Relaxed point defects in N2S3O5 (P21/c)

Each is one defect in a periodic cell, named by the atoms that it adds and removes. Nearby atoms may have rearranged, and its site needn't be the most stable one. Unless it was free, the lattice is the bulk crystal's, which may come from another functional.

One interstitial H atom (HN24O60S36, charge +1), relaxed in r2SCAN+rVV10:
121
Lattice="0 9.8034 0 -11.0518 0 6.9653 2.2515 0 13.9881" pbc="T T T"
O -0.733 3.661 0.584
O -2.367 3.879 2.329
O 0.397 5.63 2.618
N -3.428 6.124 2.868
O -0.725 8.519 2.956
S -3.669 4.524 3.08
O -4.464 1.343 3.366
O -2.1 1.3 4.071
N 0.573 3.656 4.114
S -3.429 0.845 4.188
N -3.451 9.019 4.16
O -3.44 4.203 4.44
O -6.244 5.774 4.642
O -0.634 5.801 4.798
S -4.166 8.111 5.17
S -0.069 2.925 5.305
O -6.279 0.975 5.821
O -3.786 1.178 5.763
O -9.087 8.974 6.026
O -0.959 8.862 6.092
N -9.07 4.018 6.285
S -0.794 5.423 6.342
S -9.077 5.647 6.266
N -0.742 3.816 6.377
N -4.898 8.778 6.358
S -5.114 0.586 6.522
O -2.176 5.785 6.618
O -6.005 3.769 6.832
H -2.926 4.888 7.01
O 0.201 6.043 7.115
O -8.02 6.116 7.087
O -3.64 4.035 7.368
S -0.736 9.223 7.44
S -8.865 9.341 7.369
N -9.118 1.141 7.544
N -0.951 1.031 7.607
S -5.034 4.402 7.622
N -5.083 6.004 7.571
O -4.886 0.948 7.869
O 0.425 8.835 8.149
O -7.675 9 8.061
O -2.068 8.629 8.195
O -10.152 8.703 8.159
S -5.773 6.905 8.628
S -9.845 1.78 8.744
S -1.684 1.694 8.795
O -5.206 4.026 9.16
O 0.412 4.042 9.309
O -7.722 4.116 9.317
O -2.391 5.605 9.536
S -10.471 9.016 9.744
N -10.489 0.842 9.779
N -2.404 0.785 9.802
N -6.43 6.178 9.812
S -2.426 8.96 9.768
O -3.757 8.507 9.882
S 1.578 4.424 10.018
S -6.575 4.566 10.004
O 0.603 1.196 10.391
O -7.529 1.306 10.406
O -9.39 8.545 10.528
O -1.397 8.458 10.595
S -10.333 5.271 10.903
S -2.165 5.283 10.896
O -5.14 1.329 10.999
N -2.406 3.682 11.107
N 1.685 8.898 11.135
N -6.42 9.003 11.13
S 1.678 0.724 11.183
S -6.445 0.828 11.181
O -6.264 4.215 11.328
O 1.8 4.057 11.362
O -9.171 5.71 11.574
O -0.985 5.669 11.573
O -3.47 5.93 11.644
S 0.997 7.966 12.147
S -7.051 8.057 12.166
S -3.137 3.063 12.322
O 1.357 1.035 12.765
O -6.753 1.129 12.768
O -9.229 0.82 12.88
O -1.13 0.812 12.852
O -3.934 9.043 13.073
S -3.805 5.65 13.238
N -3.816 4.023 13.311
N 0.264 8.617 13.34
O -5.116 6.145 13.373
N -7.771 8.684 13.377
S 0.044 0.42 13.538
S -8.034 0.481 13.563
O -8.852 3.705 13.817
O -0.862 3.65 13.944
O -2.741 6.145 14.026
S -3.681 9.378 14.421
O -6.486 3.702 14.489
N -3.882 1.184 14.616
S -7.802 4.177 14.645
N -7.81 5.806 14.63
N 0.215 5.779 14.64
S 0.207 4.152 14.719
O -7.804 0.841 14.906
O 0.283 0.756 14.889
O -2.503 8.976 15.096
O -4.992 8.781 15.208
S -0.457 6.74 15.634
S -8.492 6.715 15.667
S -4.602 1.846 15.81
O -8.153 3.825 16.207
O -2.599 4.134 16.396
O -5.376 5.771 16.574
N -5.294 0.925 16.831
N -9.249 6.035 16.827
S -5.299 9.099 16.791
O -6.61 8.617 16.966
O -4.221 8.622 17.576
S -5.158 5.4 17.917
O -8.065 1.215 17.984
N -5.385 3.789 18.071
O -6.481 5.997 18.691
S -6.142 3.109 19.232
O -8.139 6.123 20.419

One interstitial H atom (HN24O60S36, charge -1), loosely relaxed in r2SCAN+rVV10:
121
Lattice="0 9.8034 0 -11.0518 0 6.9653 2.2515 0 13.9881" pbc="T T T"
O -0.698 3.712 0.498
O -2.282 3.851 2.286
N -3.419 6.042 2.889
O -0.743 8.579 2.899
S -3.621 4.432 3.066
O -4.552 1.23 3.472
O -2.165 1.157 4.057
N 0.516 3.732 4.129
N -3.514 8.874 4.144
S -3.485 0.693 4.23
O -3.373 4.077 4.409
O -6.129 5.672 4.519
O -0.59 5.948 4.698
S -4.205 7.919 5.143
S -0.219 3.077 5.32
S -8.051 3.184 5.293
O -3.763 0.972 5.827
O -6.253 0.781 5.929
N -9.305 4.127 5.954
O -9.044 9.124 6.026
S -9.025 5.741 6.089
O -1.002 8.994 6.121
N -0.908 4.011 6.329
S -0.902 5.636 6.284
N -4.88 8.564 6.375
O -2.212 6.122 6.454
S -5.082 0.362 6.598
O -7.946 5.97 6.987
O -5.754 3.478 7.073
O 0.173 6.124 7.064
S -8.823 9.424 7.383
S -0.769 9.321 7.474
N -9.021 1.222 7.623
N -0.97 1.123 7.686
N -4.908 5.734 7.7
O -3.425 3.744 7.822
S -4.785 4.118 7.866
O -4.821 0.674 7.951
O -10.163 8.812 8.128
O -7.674 8.987 8.086
O -2.085 8.712 8.239
O 0.403 8.915 8.156
S -5.728 6.683 8.589
S -9.781 1.854 8.806
S -1.687 1.775 8.888
O 0.255 4.092 9.309
O -7.675 3.957 9.369
O -5.17 3.909 9.463
O -10.561 5.669 9.542
O -2.398 5.744 9.658
S -10.487 9.081 9.709
N -10.503 0.903 9.785
N -6.452 6.069 9.808
S -2.417 9.016 9.823
N -2.406 0.839 9.874
S 1.421 4.432 10.035
O -3.73 8.534 9.975
S -6.573 4.467 10.095
O -7.504 1.223 10.437
O 0.575 1.189 10.417
O -9.421 8.584 10.499
O -1.351 8.528 10.616
S -10.327 5.338 10.892
S -2.202 5.386 11.007
O -5.132 1.25 11.095
S -6.439 0.747 11.236
S 1.67 0.729 11.192
N -2.436 3.778 11.186
N -6.421 8.924 11.185
N 1.678 8.905 11.175
O 1.566 4.048 11.39
O -6.409 4.22 11.476
O -9.156 5.741 11.578
O -1.037 5.755 11.722
O -3.521 6.005 11.752
S -7.139 7.98 12.165
S 1.008 7.985 12.21
S -3.185 3.132 12.372
O -9.277 0.823 12.843
O -6.788 1.045 12.816
O 1.362 1.065 12.78
O -1.123 0.837 12.873
O -3.906 9.093 13.11
S -3.874 5.697 13.334
N -7.895 8.627 13.347
N -3.884 4.069 13.374
N 0.278 8.655 13.395
O -5.186 6.188 13.46
S -8.118 0.427 13.554
S 0.056 0.459 13.561
O -8.959 3.697 13.866
O -0.841 3.681 13.923
O -2.814 6.174 14.138
S -3.682 9.427 14.466
O -6.608 3.641 14.583
N -3.886 1.227 14.663
S -7.915 4.146 14.71
S 0.239 4.176 14.693
N -7.879 5.769 14.705
N 0.226 5.804 14.653
O -7.919 0.761 14.91
O 0.289 0.824 14.904
O -2.509 9.017 15.147
O -4.999 8.821 15.216
S -8.561 6.696 15.728
S -0.463 6.72 15.683
S -4.626 1.89 15.857
O -8.324 3.799 16.27
O -2.519 4.021 16.344
O -5.204 5.905 16.451
N -5.334 0.952 16.847
S -5.341 9.131 16.804
N -9.359 6.031 16.875
O -6.661 8.661 16.929
O -4.285 8.645 17.608
S -5.047 5.335 17.747
N -5.56 3.856 17.767
O -8.085 1.232 17.968
O -6.339 6.169 18.611
H -7.995 3.974 19.542
O -8.031 6.374 20.295

One interstitial H atom (HN24O60S36, atomic moments summing to 0.7 μB), loosely relaxed in r2SCAN+rVV10:
121
Lattice="0 9.8034 0 -11.0518 0 6.9653 2.2515 0 13.9881" pbc="T T T"
O -0.697 3.715 0.496
O -2.285 3.857 2.278
N -3.411 6.059 2.875
O -0.754 8.57 2.91
S -3.612 4.449 3.061
O -4.541 1.247 3.444
O -2.155 1.224 4.053
N 0.512 3.725 4.145
S -3.469 0.746 4.22
N -3.474 8.922 4.155
O -3.361 4.103 4.406
O -6.132 5.775 4.612
O -0.588 5.948 4.707
S -4.154 7.977 5.161
S -8.171 3.066 5.256
S -0.222 3.076 5.338
O -3.775 1.04 5.809
O -6.263 0.816 5.894
N -9.318 4.067 5.999
O -9.062 9.092 6.033
S -9.028 5.679 6.146
O -1.004 8.999 6.117
N -0.909 4.013 6.344
S -0.903 5.641 6.294
N -4.87 8.621 6.367
O -2.214 6.127 6.458
S -5.089 0.423 6.577
O -5.889 3.607 6.967
O -7.911 5.89 6.984
O 0.17 6.126 7.079
S -8.842 9.394 7.392
S -0.771 9.332 7.469
N -9.043 1.198 7.625
N -0.98 1.135 7.67
O -3.536 3.706 7.681
N -4.915 5.776 7.695
S -4.869 4.149 7.78
O -4.85 0.75 7.929
O -10.175 8.784 8.135
O -7.686 8.961 8.085
O -2.087 8.722 8.235
O 0.402 8.932 8.155
S -5.673 6.711 8.652
S -9.788 1.83 8.82
S -1.709 1.792 8.862
O -5.236 3.871 9.364
O -7.734 4.012 9.354
O 0.293 4.082 9.358
O -10.557 5.662 9.555
O -2.422 5.728 9.63
S -10.492 9.056 9.725
N -10.497 0.881 9.801
N -6.426 6.067 9.836
S -2.418 9.035 9.817
N -2.414 0.859 9.861
O -3.732 8.553 9.969
S -6.596 4.459 10.067
S 1.457 4.46 10.064
O -7.502 1.231 10.429
O 0.586 1.233 10.42
O -9.426 8.554 10.508
O -1.354 8.55 10.614
S -10.325 5.332 10.908
S -2.211 5.373 10.979
O -5.13 1.247 11.09
S -6.441 0.753 11.232
S 1.663 0.756 11.206
N -2.44 3.765 11.156
N -6.427 8.928 11.183
N 1.667 8.932 11.175
O 1.632 4.109 11.427
O -6.401 4.161 11.434
O -9.152 5.73 11.593
O -1.04 5.746 11.683
O -3.527 5.988 11.738
S -7.13 7.986 12.174
S 0.972 8.007 12.19
S -3.182 3.11 12.34
O -6.785 1.056 12.813
O 1.351 1.081 12.791
O -9.274 0.823 12.851
O -1.14 0.866 12.879
O -3.884 9.031 13.089
S -3.865 5.669 13.318
N -3.872 4.04 13.352
N -7.882 8.634 13.358
N 0.248 8.671 13.38
O -5.178 6.156 13.464
S -8.11 0.436 13.559
S 0.034 0.476 13.566
O -8.94 3.678 13.905
O -0.836 3.686 13.911
O -2.803 6.146 14.122
S -3.66 9.373 14.439
N -3.861 1.179 14.627
O -6.579 3.675 14.612
N 0.234 5.809 14.644
S -7.895 4.159 14.726
S 0.237 4.181 14.686
N -7.887 5.786 14.695
O -7.903 0.774 14.913
O 0.274 0.824 14.912
O -2.496 8.974 15.139
O -4.987 8.78 15.197
S -8.591 6.72 15.693
S -0.455 6.731 15.666
S -4.597 1.846 15.809
O -8.273 3.839 16.308
O -2.526 4.045 16.36
O -5.212 5.78 16.518
N -5.314 0.925 16.811
S -5.324 9.099 16.777
N -9.353 6.063 16.867
O -6.643 8.628 16.918
O -4.271 8.613 17.585
S -5.031 5.387 17.864
O -8.082 1.249 18.004
N -5.297 3.813 17.995
O -6.365 6.064 18.608
H -8.039 3.914 19.644
O -8.021 6.314 20.333

One O vacancy (N24O59S36, charge +1, atomic moments summing to 0.8 μB), loosely relaxed in r2SCAN+rVV10:
119
Lattice="0 9.8034 0 -11.0518 0 6.9653 2.2515 0 13.9881" pbc="T T T"
O -0.708 3.674 0.56
O -2.318 3.902 2.321
O 0.415 5.68 2.649
N -3.413 6.135 2.839
O -0.751 8.549 2.947
S -3.621 4.536 3.085
O -4.54 1.304 3.384
O -2.165 1.29 4.036
S 0.629 5.311 3.992
N 0.496 3.68 4.135
N -3.475 8.986 4.125
S -3.483 0.81 4.182
O -3.36 4.248 4.448
O -6.22 5.771 4.603
O -0.721 5.822 4.76
S -4.159 8.053 5.138
S -0.18 2.921 5.288
S -8.334 3.104 5.303
O -6.301 0.878 5.843
O -3.813 1.113 5.764
O -9.092 9.016 6.043
O -1.02 8.875 6.078
N -9.02 4.037 6.317
S -9.023 5.666 6.264
N -4.896 8.689 6.336
N -0.826 3.793 6.397
S -1.056 5.4 6.355
S -5.128 0.494 6.533
O -5.938 3.721 6.85
O -7.953 6.154 7.052
O -0.171 6.089 7.26
S -0.767 9.252 7.417
S -8.858 9.353 7.392
O -3.564 3.77 7.506
N -0.978 1.059 7.572
N -9.086 1.156 7.589
N -4.9 5.853 7.619
S -4.894 4.223 7.66
O -4.89 0.826 7.884
O 0.416 8.875 8.095
O -7.682 8.974 8.081
O -10.168 8.729 8.165
O -2.074 8.659 8.21
S -5.635 6.768 8.621
S -1.689 1.741 8.765
S -9.813 1.796 8.788
O -5.23 3.9 9.231
O -7.733 4.076 9.308
O 0.378 4.046 9.369
O -2.405 5.68 9.558
S -10.488 9.029 9.748
N -2.376 0.836 9.799
N -10.488 0.855 9.804
N -6.379 6.098 9.792
S -2.392 9.012 9.791
S -6.565 4.487 9.994
O -3.711 8.549 9.957
S 1.548 4.449 10.06
O 0.631 1.23 10.386
O -7.49 1.256 10.393
O -9.422 8.535 10.536
O -1.325 8.534 10.587
S -2.186 5.336 10.911
O -5.11 1.256 11.03
N -2.417 3.73 11.099
N -6.414 8.943 11.121
N 1.713 8.93 11.129
S -6.422 0.768 11.182
S 1.703 0.756 11.179
O -6.327 4.158 11.345
O 1.784 4.118 11.41
O -1.012 5.715 11.604
O -9.288 5.707 11.709
O -3.498 5.962 11.667
S -7.095 7.999 12.126
S 1.028 7.993 12.141
S -3.153 3.089 12.296
O -9.239 0.809 12.832
O -6.754 1.064 12.768
O 1.379 1.064 12.762
O -1.107 0.837 12.852
O -3.904 9.037 13.057
N -3.835 4.03 13.305
S -3.835 5.659 13.251
N -7.831 8.633 13.326
N 0.288 8.642 13.33
O -5.149 6.143 13.398
S -8.062 0.433 13.528
S 0.071 0.446 13.533
O -8.945 3.65 13.883
O -0.847 3.656 13.949
O -2.773 6.146 14.048
S -3.674 9.37 14.408
O -6.558 3.679 14.501
N -3.886 1.174 14.607
N -7.897 5.777 14.605
N 0.235 5.79 14.616
S -7.875 4.146 14.668
S 0.233 4.163 14.707
O -7.847 0.77 14.881
O 0.308 0.773 14.886
O -2.501 8.978 15.099
O -4.99 8.758 15.173
S -8.57 6.711 15.629
S -0.444 6.752 15.605
S -4.625 1.825 15.797
O -8.186 3.845 16.252
O -2.554 4.111 16.428
O -5.371 5.696 16.55
N -5.319 0.891 16.805
N -9.298 6.059 16.825
S -5.315 9.065 16.755
O -6.626 8.577 16.915
O -4.245 8.587 17.548
S -5.137 5.367 17.902
O -8.039 1.247 17.985
N -5.344 3.758 18.102
O -6.456 5.974 18.67
O -8.085 6.144 20.421

One O vacancy (N24O59S36), loosely relaxed in r2SCAN+rVV10:
119
Lattice="0 9.8034 0 -11.0518 0 6.9653 2.2515 0 13.9881" pbc="T T T"
O -0.709 3.639 0.562
O -2.355 3.82 2.294
N -3.451 6.047 2.857
O -0.76 8.516 2.948
S -3.673 4.441 3.052
O -4.554 1.22 3.402
O -2.172 1.219 4.03
N 0.454 3.731 4.095
N -3.48 8.911 4.147
S -3.484 0.736 4.19
O -3.456 4.102 4.404
O -6.22 5.73 4.618
O -0.67 5.971 4.666
S -4.163 7.975 5.158
S -8.357 3.091 5.314
S -0.252 3.093 5.313
O -3.808 1.046 5.776
O -6.297 0.821 5.851
O -9.077 9.019 6.077
O -0.958 9.038 6.066
S -0.911 5.694 6.206
N -9.051 4.031 6.313
N -0.921 4.05 6.313
S -9.045 5.659 6.258
N -4.899 8.628 6.348
S -5.123 0.432 6.54
O -2.216 6.164 6.476
O -6.037 3.663 6.915
O 0.204 6.16 6.957
O -7.982 6.147 7.056
S -8.853 9.347 7.43
S -0.731 9.363 7.42
N -9.1 1.144 7.643
N -0.951 1.163 7.634
O -3.661 3.654 7.572
N -4.954 5.775 7.643
S -4.97 4.15 7.705
O -4.897 0.772 7.892
O -7.676 8.967 8.121
O 0.439 8.966 8.112
O -10.158 8.703 8.191
O -2.049 8.746 8.181
S -5.647 6.723 8.635
S -1.691 1.814 8.821
S -9.824 1.77 8.855
O -5.314 3.852 9.3
O 0.34 4.064 9.327
O -7.801 4.105 9.371
O -10.524 5.675 9.473
O -2.43 5.678 9.574
N -2.389 0.869 9.815
N -6.393 6.094 9.833
S -10.491 8.982 9.777
S -2.383 9.045 9.763
N -10.474 0.804 9.861
O -3.697 8.557 9.913
S -6.614 4.49 10.044
S 1.512 4.458 10.015
O 0.633 1.245 10.41
O -7.469 1.261 10.403
O -9.438 8.458 10.569
O -1.319 8.559 10.558
S -10.243 5.343 10.841
S -2.198 5.348 10.926
O -5.09 1.268 11.044
N -2.413 3.741 11.131
N 1.703 8.931 11.148
N -6.4 8.953 11.148
S -6.401 0.78 11.196
S 1.699 0.756 11.202
O 1.752 4.118 11.363
O -6.404 4.178 11.406
O -1.028 5.744 11.616
O -3.517 5.966 11.687
S 1.008 7.991 12.149
S -7.083 8.012 12.153
S -3.147 3.099 12.327
O -9.221 0.845 12.835
O -6.734 1.08 12.779
O 1.373 1.057 12.786
O -1.115 0.835 12.86
O -3.899 9.033 13.061
N -3.85 4.035 13.325
S -3.844 5.663 13.269
N 0.274 8.636 13.344
N -7.818 8.664 13.343
O -5.157 6.149 13.42
S 0.057 0.439 13.548
S -8.054 0.468 13.541
O -8.911 3.715 13.805
O -0.831 3.658 13.902
O -2.781 6.152 14.065
S -3.67 9.363 14.414
O -6.551 3.7 14.504
N -3.893 1.165 14.617
S -7.867 4.182 14.64
N -7.87 5.811 14.61
S 0.233 4.133 14.704
N 0.246 5.761 14.658
O -7.834 0.81 14.891
O 0.289 0.768 14.901
O -2.5 8.968 15.104
O -4.989 8.745 15.172
S -8.592 6.729 15.612
S -0.453 6.695 15.66
S -4.628 1.809 15.813
O -8.223 3.848 16.207
O -2.591 4.054 16.342
O -5.358 5.674 16.556
N -5.321 0.868 16.812
N -9.33 6.066 16.792
S -5.319 9.043 16.756
O -6.634 8.561 16.903
O -4.258 8.55 17.55
S -5.137 5.341 17.909
O -8.04 1.24 18.015
N -5.364 3.734 18.111
O -6.456 5.962 18.663
O -8.106 6.146 20.388
